Relaxed structures from a DFT study of these cases:
- an O vacancy with added 2 H near the interface of amorphous Al2O3 on amorphous In3GaZn2O8
- an O vacancy near the interface of amorphous Al2O3 on amorphous In3GaZn2O8

They can include metastable forms and reference structures, such as a clean host or a free molecule. Learned potentials proposed many of the starting structures, and made any amorphous part.

A periodic cell (Al52Ga10H2In30O157Zn20, charge +2), relaxed in r2SCAN:
271
Lattice="11 0 0 0 11 0 0 0 26.1985" pbc="T T T"
O 0.36 10.222 0.215
In 8.325 3.541 0.334
O 7.555 9.515 0.277
In 2.536 3.853 0.527
O 5.629 7.193 0.669
Zn 6.844 0.24 0.812
Zn 3.548 0.499 0.768
O 9.274 5.258 0.947
Ga 5.751 5.29 1.058
In 3.542 7.587 1.059
In 9.423 9.27 1.114
O 5.99 3.237 1.192
O 1.389 7.893 1.159
In 0.103 6.217 1.267
O 3.858 5.313 1.375
Zn 0.018 2.573 1.563
O 3.294 9.822 1.722
O 9.163 2.342 1.81
O 3.357 2.165 1.97
Zn 1.357 9.822 1.967
O 1.077 4.112 2.134
O 9.395 7.623 2.446
O 5.89 0.152 2.507
O 0.851 0.946 2.567
Zn 8.507 5.786 2.639
O 8.91 10.614 2.69
In 5.388 2.159 2.837
O 6.575 5.656 2.797
O 3.956 7.422 3.144
Zn 3.934 5.368 3.32
Ga 2.337 1.646 3.463
O 0.614 6.685 3.511
In 4.329 9.629 3.531
Ga 10.405 0.229 3.556
Zn 8.859 2.725 3.657
O 0.307 9.562 3.702
O 9.494 4.54 3.93
O 7.139 1.989 4.103
O 4.877 3.82 4.133
In 0.717 4.659 4.101
Ga 10.21 7.857 4.101
O 6.147 9.01 4.244
In 7.344 10.723 4.243
O 3.54 0.494 4.285
H 5.752 4.236 4.293
Zn 2.317 7.314 4.266
In 6.391 6.997 4.465
O 1.807 2.846 4.753
O 2.681 5.453 4.839
O 10.079 1.485 4.85
O 8.483 7.091 5.031
O 2.975 8.839 5.282
Zn 1.179 9.525 5.499
O 8.823 10.029 5.699
O 6.976 4.605 5.775
In 8.999 5.138 5.905
O 10.852 8.01 5.877
O 6.232 0.349 6.025
In 6.448 2.496 6.024
Zn 4.172 0.419 6.111
O 0.156 4.795 6.146
Zn 0.541 2.688 6.237
In 3.149 4.017 6.226
O 5.216 6.764 6.182
O 4.414 2.362 6.521
In 9.772 0.496 6.827
In 8.881 8.27 6.939
H 7.956 2.595 7.016
O 0.732 10.621 7.009
Zn 0.437 6.489 7.061
In 3.975 8.14 7.101
Zn 5.947 5.345 7.289
O 10.167 2.419 7.519
O 4.27 10.195 7.619
O 1.964 2.929 7.665
O 9.425 6.272 7.658
O 1.826 7.658 7.839
O 4.199 4.662 8.048
O 7.114 8.597 7.984
In 6.467 10.647 8.018
Ga 0.894 9.313 8.285
O 8.437 0.388 8.478
In 3.894 2.473 8.645
O 5.949 1.652 8.817
O 10.152 8.904 8.775
In 7.876 2.625 8.911
O 6.861 4.699 8.908
In 0.344 2.93 9.207
O 4.406 7.91 9.207
Zn 8.647 5.481 9.286
Zn 2.293 7.38 9.813
In 3.958 9.99 9.842
O 3.261 0.962 9.918
O 9.419 3.758 9.868
O 1.83 9.488 9.858
In 4.846 5.12 10.047
In 6.564 8.082 9.951
O 10.91 1.054 10.073
O 6.089 10.147 10.166
In 9.19 0.012 10.403
O 1.833 3.655 10.414
O 8.491 7.092 10.419
Ga 10.15 7.92 10.379
Zn 1.538 0.306 10.649
O 4.59 3.152 10.649
O 0.533 6.779 10.617
Zn 5.875 1.533 10.848
O 7.902 1.619 10.927
O 3.215 6.212 11.055
O 6.005 6.415 11.166
O 9.85 9.399 11.544
Ga 3.004 2.697 11.592
In 1.42 5.232 11.882
In 9.096 2.952 12.008
O 3.732 9.47 11.984
Zn 7.841 6.375 12.185
O 2.062 1.239 12.27
In 4.479 7.401 12.309
O 10.816 3.922 12.463
O 5.272 1.186 12.65
O 7.871 4.532 12.641
O 6.247 8.521 12.649
Zn 5.488 10.295 12.792
O 2.909 4.018 12.865
O 9.986 1.285 13.216
Ga 9.917 8.905 13.345
O 8.683 7.522 13.53
Ga 0.806 1.391 13.577
In 2.449 9.42 13.633
O 0.622 8.319 13.717
O 0.911 5.608 14.041
O 3.39 7.494 14.004
Ga 5.877 2.001 14.167
Al 10.937 4.182 14.191
O 5.654 3.84 14.272
Al 7.476 4.193 14.327
O 7.711 2.371 14.374
Zn 3.82 4.43 14.412
O 1.295 10.906 14.547
In 7.104 8.477 14.586
O 6.33 10.433 14.648
O 0.881 2.807 14.74
O 9.399 9.895 14.833
O 9.404 4.467 15.037
Al 0.738 7.051 14.955
In 9.136 1.043 15.207
O 7.243 5.684 15.373
O 3.056 9.372 15.701
O 5.236 1.555 15.903
O 4.027 5.752 15.909
O 10.193 7.229 15.857
Al 3.625 7.624 15.859
O 5.599 7.673 15.942
Al 8.941 5.958 15.958
O 1.906 6.882 16.228
Al 6.123 0.045 16.272
O 2.982 3.509 16.271
Al 9.751 8.932 16.327
Al 1.803 10.501 16.251
Al 5.737 5.846 16.417
Al 1.197 2.619 16.513
O 8.061 8.44 16.623
O 10.35 2.047 16.702
Al 2.348 5.181 16.688
O 7.801 0.391 16.78
O 2.03 1.117 16.866
Al 4.524 2.852 16.939
O 0.271 9.703 16.936
O 0.612 4.311 17.012
O 5.71 4.171 17.239
Al 9.75 3.581 17.403
O 5.482 9.846 17.391
O 8.863 5.163 17.54
Al 6.517 8.276 17.494
O 8.015 2.882 17.83
O 3.842 7.758 17.857
O 6.59 6.413 17.98
Al 7.242 4.454 18.129
O 2.573 10.248 18.218
Al 7.892 1.223 18.34
Al 4.075 9.41 18.349
O 4.176 2.007 18.43
O 2.518 5.308 18.438
Al 2.511 1.121 18.699
Al 0.815 9.624 18.673
O 1.4 2.582 18.771
Al 2.687 6.971 18.932
Al 1.091 4.382 19.092
O 6.45 0.616 19.191
O 10.169 3.512 19.208
O 1.303 8.005 19.169
O 6.811 8.575 19.249
O 10.133 9.114 19.29
O 9.303 0.894 19.368
O 0.774 0.226 19.549
Al 10.86 1.866 19.525
O 0.025 5.759 19.506
Al 7.196 6.845 19.69
Al 5.029 1.558 19.948
O 7.477 4.752 19.887
Al 10.644 7.46 19.927
Al 9.407 5.063 19.995
O 8.903 6.834 20.04
O 4.518 9.395 20.144
Al 6.365 10.022 20.302
Al 9.453 10.373 20.279
O 3.32 0.896 20.407
O 3.429 6.814 20.522
O 5.851 2.874 20.941
O 1.858 4.322 20.87
O 5.918 6.435 20.87
O 7.95 10.238 21.103
O 0.425 1.938 21.264
Al 6.091 4.685 21.298
Al 4.809 7.807 21.272
Al 0.936 0.227 21.438
O 5.529 0.391 21.418
Al 3.765 10.498 21.506
Al 2.936 5.529 21.61
O 0.116 7.473 21.648
O 2.047 9.86 21.57
O 9.741 4.72 21.721
O 10.395 10.452 21.749
O 6.152 8.805 21.982
Al 1.38 3.123 22.069
O 4.354 4.628 22.209
Al 6.413 1.738 22.253
Al 1.681 8.191 22.395
Al 0.131 5.804 22.539
O 3.626 8.325 22.568
O 8.105 2.195 22.676
Al 7.553 9.546 22.673
O 7.132 4.825 22.82
O 1.911 6.359 22.77
Al 8.688 3.92 22.891
O 2.771 2.437 22.978
O 0.67 4.104 23.283
O 3.934 10.929 23.347
Al 10.46 10.059 23.448
O 0.973 0.47 23.468
Al 4.131 3.438 23.5
O 8.994 8.921 23.507
O 7.022 0.036 23.645
O 5.567 2.399 23.691
Al 2.613 0.917 23.89
O 0.736 8.854 23.88
O 10.143 5.996 24.006
O 5.023 6.474 24.131
Al 8.336 1.288 24.23
Al 6.562 5.763 24.237
Al 4.148 7.939 24.189
Al 5.369 10.808 24.382
O 9.25 3.556 24.548
Al 9.318 7.429 24.486
O 9.779 0.352 24.584
O 7.602 7.103 24.849
O 5.393 9.106 24.842
Al 10.938 4.2 24.864
Al 0.454 0.804 25.345
O 4.016 3.452 25.286
O 2.832 8.152 25.333
O 2.285 0.872 25.584
Al 5.684 2.652 25.608
O 6.573 4.603 25.587
Al 1.04 8.551 25.634
O 7.438 1.803 25.676
O 0.318 2.55 25.812
Al 6.58 8.213 25.823
O 5.162 0.803 25.855
O 1.061 5.143 25.89
O 10.27 7.892 25.907

A periodic cell (Al52Ga10H2In30O157Zn20, charge +2), relaxed in r2SCAN:
271
Lattice="11 0 0 0 11 0 0 0 26.1985" pbc="T T T"
O 0.372 10.214 0.212
In 8.331 3.531 0.34
O 7.556 9.514 0.28
In 2.547 3.837 0.529
O 5.627 7.184 0.66
Zn 6.856 0.247 0.819
Zn 3.576 0.492 0.769
O 9.295 5.247 0.923
Ga 5.755 5.278 1.058
In 3.548 7.572 1.051
In 9.432 9.273 1.098
O 6.013 3.223 1.208
O 1.398 7.883 1.157
In 0.12 6.203 1.276
O 3.863 5.299 1.375
Zn 0.031 2.57 1.564
O 3.31 9.813 1.722
O 9.178 2.326 1.812
O 3.403 2.154 1.964
Zn 1.372 9.807 1.956
O 1.093 4.098 2.144
O 9.397 7.628 2.428
O 5.917 0.179 2.519
O 0.872 0.938 2.564
Zn 8.51 5.799 2.6
O 8.926 10.625 2.672
O 6.59 5.649 2.767
In 5.428 2.188 2.896
O 3.939 7.397 3.14
Zn 3.919 5.365 3.323
Ga 2.386 1.607 3.431
Ga 10.423 0.218 3.542
O 0.595 6.658 3.502
In 4.316 9.599 3.542
Zn 8.848 2.721 3.644
O 0.316 9.546 3.688
O 9.497 4.528 3.887
In 0.715 4.633 4.114
Ga 10.199 7.857 4.087
O 7.165 1.988 4.176
O 4.821 3.834 4.173
O 6.145 8.972 4.207
In 7.335 10.691 4.208
O 3.57 0.47 4.296
Zn 2.297 7.288 4.259
H 5.68 4.188 4.51
In 6.37 6.954 4.452
O 1.893 2.827 4.71
O 10.142 1.44 4.894
O 2.644 5.44 4.863
O 8.478 7.073 4.993
O 2.967 8.815 5.264
Zn 1.183 9.495 5.481
O 8.845 9.907 5.586
O 6.929 4.63 5.736
In 8.958 5.143 5.841
O 10.865 7.963 5.863
O 6.317 0.294 6.047
Zn 4.274 0.442 6.105
In 6.715 2.444 6.206
Zn 0.675 2.538 6.161
In 3.26 3.958 6.163
O 0.096 4.681 6.153
O 5.173 6.734 6.157
O 4.55 2.35 6.549
In 9.738 0.325 6.773
In 8.874 8.203 6.915
Zn 0.439 6.413 7.022
O 0.721 10.594 6.992
In 3.956 8.12 7.084
H 9.503 2.855 7.212
Zn 5.916 5.331 7.282
O 10.257 2.294 7.471
O 1.962 2.863 7.642
O 9.42 6.23 7.625
O 4.278 10.171 7.602
O 1.809 7.615 7.818
O 7.102 8.527 7.937
O 4.174 4.629 8.048
In 6.464 10.579 8.037
Ga 0.89 9.266 8.261
O 8.443 0.345 8.424
In 3.898 2.446 8.641
O 10.142 8.88 8.742
O 5.879 1.535 8.912
In 7.707 2.678 8.87
O 6.797 4.79 8.957
In 0.394 2.96 9.243
O 4.382 7.872 9.184
Zn 8.65 5.471 9.265
O 9.428 3.725 9.763
Zn 2.286 7.374 9.799
O 1.829 9.473 9.828
In 3.966 9.977 9.834
O 3.245 0.944 9.915
In 6.549 7.998 9.895
O 10.919 1.064 10.01
In 4.8 5.133 10.054
O 6.104 10.047 10.16
In 9.183 0.038 10.366
O 1.882 3.702 10.403
O 8.491 7.072 10.408
Ga 10.136 7.925 10.367
Zn 1.531 0.289 10.624
O 0.521 6.784 10.606
O 4.588 3.154 10.658
Zn 5.851 1.533 10.901
O 7.887 1.646 10.877
O 3.201 6.233 11.071
O 5.982 6.414 11.195
O 9.849 9.42 11.517
Ga 3.006 2.705 11.603
In 1.424 5.26 11.887
In 9.091 2.959 11.964
O 3.72 9.475 11.982
O 2.028 1.254 12.241
Zn 7.822 6.383 12.185
In 4.473 7.41 12.33
O 10.819 3.917 12.415
O 7.863 4.526 12.611
O 5.248 1.177 12.68
O 6.222 8.517 12.71
Zn 5.476 10.286 12.82
O 2.899 4.024 12.875
O 9.969 1.292 13.193
Ga 9.908 8.918 13.323
O 8.68 7.535 13.512
Ga 0.788 1.391 13.562
In 2.439 9.425 13.633
O 0.611 8.33 13.709
O 0.881 5.618 14.014
O 3.362 7.491 14.011
Al 10.921 4.182 14.149
Ga 5.873 1.995 14.189
O 5.652 3.838 14.262
Al 7.476 4.194 14.304
O 7.704 2.372 14.373
Zn 3.823 4.433 14.415
O 1.294 10.921 14.545
In 7.111 8.488 14.604
O 0.869 2.817 14.716
O 6.343 10.456 14.663
O 9.399 9.9 14.824
Al 0.73 7.055 14.942
O 9.39 4.478 14.982
In 9.122 1.043 15.199
O 7.238 5.688 15.357
O 3.046 9.375 15.702
O 10.184 7.23 15.845
O 5.232 1.558 15.922
O 4.025 5.754 15.912
Al 8.942 5.946 15.934
Al 3.615 7.624 15.863
O 5.594 7.675 15.951
O 1.893 6.872 16.219
Al 6.126 0.051 16.291
O 2.978 3.508 16.265
Al 9.75 8.934 16.32
Al 1.797 10.509 16.253
Al 5.739 5.85 16.413
Al 1.187 2.621 16.486
O 8.059 8.457 16.627
O 10.344 2.052 16.683
Al 2.342 5.179 16.691
O 7.806 0.393 16.79
O 2.016 1.126 16.871
Al 4.519 2.858 16.948
O 0.268 9.705 16.937
O 0.61 4.301 17.018
O 5.711 4.173 17.236
Al 9.751 3.569 17.422
O 5.479 9.845 17.398
O 8.864 5.149 17.513
Al 6.516 8.276 17.498
O 8.014 2.878 17.844
O 3.83 7.759 17.856
O 6.599 6.411 17.977
Al 7.245 4.454 18.125
O 2.57 10.254 18.218
Al 7.894 1.22 18.351
O 4.172 2.015 18.439
O 2.519 5.305 18.44
Al 4.069 9.41 18.353
Al 2.507 1.126 18.707
Al 0.814 9.624 18.676
O 1.399 2.58 18.8
Al 2.686 6.967 18.938
Al 1.096 4.377 19.1
O 6.448 0.612 19.192
O 10.166 3.507 19.22
O 1.304 8.004 19.17
O 6.812 8.569 19.252
O 10.136 9.11 19.296
O 9.307 0.894 19.378
Al 10.863 1.864 19.547
O 0.026 5.754 19.505
O 0.772 0.222 19.562
Al 7.201 6.839 19.69
O 7.484 4.753 19.884
Al 10.648 7.456 19.93
Al 5.03 1.555 19.953
Al 9.411 5.06 20.008
O 8.907 6.831 20.043
O 4.518 9.391 20.145
Al 6.367 10.017 20.305
Al 9.46 10.371 20.285
O 3.324 0.891 20.412
O 3.432 6.808 20.525
O 5.859 2.869 20.942
O 1.859 4.323 20.881
O 5.921 6.429 20.869
O 7.954 10.233 21.103
O 0.426 1.933 21.284
Al 6.096 4.68 21.301
Al 4.814 7.802 21.271
O 5.534 0.386 21.421
Al 0.94 0.222 21.453
Al 3.769 10.492 21.511
Al 2.944 5.526 21.619
O 0.125 7.463 21.649
O 2.05 9.854 21.573
O 9.749 4.715 21.729
O 10.397 10.447 21.759
O 6.157 8.801 21.98
Al 1.388 3.119 22.079
O 4.361 4.62 22.21
Al 6.422 1.731 22.254
Al 1.688 8.186 22.397
Al 0.142 5.797 22.546
O 3.633 8.322 22.567
O 8.115 2.189 22.675
Al 7.559 9.54 22.673
O 7.14 4.82 22.821
O 1.92 6.357 22.78
Al 8.695 3.914 22.896
O 2.781 2.432 22.984
O 0.68 4.1 23.293
O 3.942 10.923 23.35
O 0.985 0.463 23.477
Al 4.143 3.431 23.505
O 8.996 8.909 23.509
Al 10.461 10.046 23.455
O 7.034 0.031 23.644
O 5.579 2.392 23.693
Al 2.626 0.914 23.898
O 0.742 8.847 23.878
O 10.15 5.986 24.011
O 5.028 6.465 24.124
Al 8.348 1.285 24.231
Al 6.566 5.754 24.241
Al 4.157 7.933 24.186
Al 5.381 10.801 24.38
Al 9.322 7.417 24.49
O 9.787 0.343 24.589
O 9.257 3.543 24.551
O 5.403 9.098 24.836
Al 10.942 4.197 24.872
O 7.606 7.092 24.856
Al 0.466 0.797 25.346
O 4.028 3.441 25.29
O 2.839 8.145 25.329
O 2.299 0.87 25.593
Al 5.695 2.643 25.617
O 6.574 4.588 25.588
Al 1.048 8.539 25.63
O 7.45 1.797 25.678
O 0.326 2.542 25.815
Al 6.585 8.209 25.825
O 5.178 0.794 25.852
O 1.074 5.132 25.896
O 10.279 7.888 25.903

A periodic cell (Al52Ga10H2In30O157Zn20, charge +2), relaxed in r2SCAN:
271
Lattice="11 0 0 0 11 0 0 0 26.1985" pbc="T T T"
O 0.353 10.23 0.198
In 8.314 3.548 0.319
O 7.538 9.524 0.263
In 2.518 3.841 0.519
O 5.615 7.193 0.654
Zn 6.846 0.259 0.807
Zn 3.547 0.514 0.761
O 9.272 5.26 0.924
Ga 5.727 5.283 1.04
In 3.53 7.582 1.039
O 1.382 7.901 1.149
In 9.413 9.291 1.083
O 5.972 3.236 1.187
In 0.093 6.225 1.251
O 3.835 5.309 1.367
Zn 10.998 2.565 1.553
O 3.279 9.83 1.699
O 9.141 2.344 1.799
Zn 1.343 9.833 1.948
O 3.343 2.171 1.971
O 1.064 4.089 2.132
O 9.351 7.639 2.406
O 5.885 0.187 2.494
O 0.839 0.938 2.564
Zn 8.482 5.794 2.604
O 8.888 10.644 2.65
O 6.556 5.647 2.757
In 5.37 2.186 2.852
O 3.952 7.415 3.122
Zn 3.884 5.356 3.315
Ga 10.38 0.228 3.539
Ga 2.322 1.648 3.461
O 0.568 6.667 3.469
In 4.291 9.646 3.508
Zn 8.815 2.724 3.637
O 0.269 9.551 3.667
O 9.445 4.536 3.9
O 7.109 2.007 4.143
In 0.664 4.638 4.088
Ga 10.167 7.853 4.052
O 4.802 3.821 4.165
Zn 2.286 7.29 4.216
O 6.109 9.056 4.228
In 7.324 10.747 4.216
O 3.558 0.517 4.276
H 5.662 4.228 4.428
In 6.319 7.038 4.353
O 10.066 1.486 4.848
O 1.767 2.822 4.76
O 2.599 5.432 4.822
O 8.415 7.068 4.962
O 2.92 8.843 5.211
Zn 1.127 9.479 5.463
O 8.854 9.985 5.579
O 6.881 4.585 5.762
O 10.809 7.957 5.831
In 8.906 5.136 5.857
O 5.038 6.748 5.971
Zn 4.178 0.383 6.105
O 6.283 0.356 6.064
In 6.43 2.483 6.092
O 0.062 4.727 6.129
In 3.124 3.967 6.186
Zn 0.473 2.684 6.252
O 4.388 2.306 6.538
In 9.8 0.396 6.758
In 8.86 8.231 6.858
Zn 0.38 6.429 7.038
In 3.895 8.114 7.02
O 0.735 10.559 6.991
H 7.909 2.883 7.104
Zn 5.825 5.467 7.169
O 10.137 2.285 7.586
O 9.386 6.24 7.615
O 4.259 10.14 7.583
O 1.917 2.904 7.658
O 1.763 7.614 7.791
O 7.051 8.53 7.759
O 4.182 4.603 7.995
In 6.454 10.558 8.023
Ga 0.875 9.262 8.282
O 8.49 0.204 8.44
In 3.904 2.472 8.643
O 6.067 1.663 8.816
In 8.149 2.313 8.847
O 10.134 8.872 8.794
O 6.632 5.614 8.88
O 4.321 7.766 9.094
In 0.371 2.91 9.231
Zn 8.581 5.439 9.243
In 6.54 7.753 9.656
O 9.353 3.743 9.82
Zn 2.27 7.353 9.779
O 1.854 9.471 9.821
In 3.998 9.897 9.827
O 3.36 0.915 9.893
In 4.748 5.231 10.018
O 10.937 1.028 10.096
O 6.111 9.871 10.053
O 1.872 3.651 10.405
O 8.495 7.031 10.432
Ga 10.138 7.836 10.376
In 9.272 10.868 10.393
Zn 1.616 0.306 10.614
O 4.615 3.212 10.605
O 0.53 6.707 10.562
Zn 5.934 1.654 10.829
O 7.989 1.498 10.905
O 3.18 6.257 11.091
O 5.948 6.417 11.297
Ga 3.055 2.718 11.6
O 9.913 9.31 11.562
In 1.425 5.228 11.886
In 9.079 2.896 12.037
O 3.727 9.477 11.975
O 2.098 1.255 12.245
Zn 7.779 6.386 12.206
O 10.818 3.886 12.429
In 4.496 7.431 12.37
O 5.32 1.209 12.598
O 7.874 4.506 12.623
O 6.218 8.566 12.784
Zn 5.508 10.322 12.764
O 2.93 4.029 12.867
O 10.012 1.259 13.223
Ga 9.916 8.846 13.364
Ga 0.834 1.396 13.553
O 8.665 7.49 13.567
In 2.45 9.42 13.636
O 0.63 8.315 13.74
O 0.887 5.606 14.018
O 3.352 7.494 14.024
Ga 5.914 1.934 14.183
Al 10.928 4.171 14.16
O 7.745 2.353 14.345
O 5.665 3.783 14.274
Al 7.469 4.175 14.31
Zn 3.852 4.413 14.417
O 1.321 10.922 14.541
In 7.128 8.558 14.628
O 0.893 2.813 14.72
O 6.365 10.554 14.657
O 9.392 9.872 14.835
O 9.407 4.459 15.017
Al 0.749 7.037 14.96
In 9.152 1.026 15.21
O 7.236 5.658 15.369
O 3.066 9.381 15.711
O 5.246 1.572 15.933
O 4.039 5.756 15.903
Al 8.94 5.952 15.926
O 10.199 7.224 15.862
Al 3.628 7.63 15.866
O 5.607 7.685 15.953
O 1.91 6.873 16.237
Al 6.139 0.076 16.311
O 2.99 3.512 16.265
Al 9.763 8.924 16.339
Al 1.813 10.512 16.251
Al 5.747 5.858 16.416
Al 1.2 2.625 16.493
O 8.067 8.46 16.644
O 10.359 2.054 16.692
Al 2.361 5.179 16.69
O 7.826 0.396 16.802
O 2.029 1.128 16.869
Al 4.53 2.869 16.949
O 0.279 9.712 16.932
O 0.622 4.311 17.013
O 5.709 4.186 17.252
Al 9.757 3.588 17.395
O 5.488 9.854 17.396
O 8.87 5.17 17.52
Al 6.518 8.28 17.503
O 8.02 2.893 17.826
O 3.842 7.764 17.858
O 6.602 6.421 17.981
Al 7.252 4.468 18.121
O 2.575 10.26 18.22
Al 4.074 9.418 18.345
Al 7.9 1.24 18.352
O 4.172 2.023 18.437
O 2.528 5.309 18.44
Al 2.511 1.134 18.702
Al 0.819 9.635 18.671
O 1.403 2.589 18.787
Al 2.685 6.975 18.929
Al 1.094 4.387 19.086
O 6.449 0.629 19.186
O 10.171 3.52 19.203
O 1.305 8.014 19.165
O 6.81 8.579 19.256
O 10.134 9.121 19.282
O 9.306 0.909 19.381
Al 10.862 1.877 19.529
O 0.028 5.766 19.497
O 0.772 0.234 19.55
Al 7.201 6.849 19.691
Al 5.026 1.566 19.948
O 7.484 4.76 19.882
Al 10.646 7.466 19.92
Al 9.412 5.07 19.991
O 8.907 6.841 20.038
O 4.517 9.403 20.14
Al 6.363 10.03 20.299
Al 9.454 10.379 20.276
O 3.319 0.902 20.409
O 3.428 6.821 20.519
O 5.851 2.881 20.937
O 1.851 4.334 20.872
O 5.918 6.44 20.866
O 7.95 10.244 21.098
O 0.42 1.945 21.27
Al 6.09 4.691 21.291
Al 4.809 7.814 21.263
Al 0.934 0.234 21.437
O 5.529 0.398 21.415
Al 3.762 10.501 21.503
Al 2.936 5.538 21.608
O 0.118 7.476 21.641
O 2.043 9.866 21.565
O 9.744 4.724 21.716
O 10.394 10.455 21.746
O 6.15 8.811 21.979
Al 1.378 3.131 22.067
Al 6.41 1.745 22.248
O 4.353 4.633 22.203
Al 1.68 8.197 22.387
Al 0.135 5.808 22.533
O 3.625 8.335 22.558
O 8.102 2.199 22.669
Al 7.551 9.552 22.667
O 7.132 4.83 22.812
O 1.913 6.368 22.77
Al 8.687 3.924 22.88
O 2.769 2.443 22.972
O 0.672 4.112 23.284
O 3.931 10.935 23.342
Al 10.455 10.061 23.443
O 0.971 0.476 23.467
Al 4.127 3.445 23.495
O 8.989 8.924 23.501
O 7.019 0.04 23.641
O 5.564 2.407 23.685
Al 2.613 0.926 23.885
O 0.732 8.86 23.87
O 10.144 5.999 24.001
O 5.018 6.476 24.122
Al 8.33 1.291 24.222
Al 6.557 5.765 24.229
Al 4.143 7.941 24.177
Al 5.366 10.809 24.375
O 9.245 3.562 24.539
Al 9.312 7.43 24.477
O 9.773 0.356 24.576
O 7.597 7.104 24.843
O 5.384 9.107 24.832
Al 10.928 4.213 24.858
Al 0.45 0.814 25.331
O 4.007 3.456 25.28
O 2.824 8.152 25.319
O 2.28 0.889 25.58
Al 5.674 2.652 25.602
O 6.561 4.601 25.577
Al 1.036 8.555 25.621
O 7.431 1.809 25.667
O 5.156 0.807 25.844
O 0.309 2.556 25.806
Al 6.57 8.215 25.813
O 1.055 5.147 25.888
O 10.267 7.899 25.895
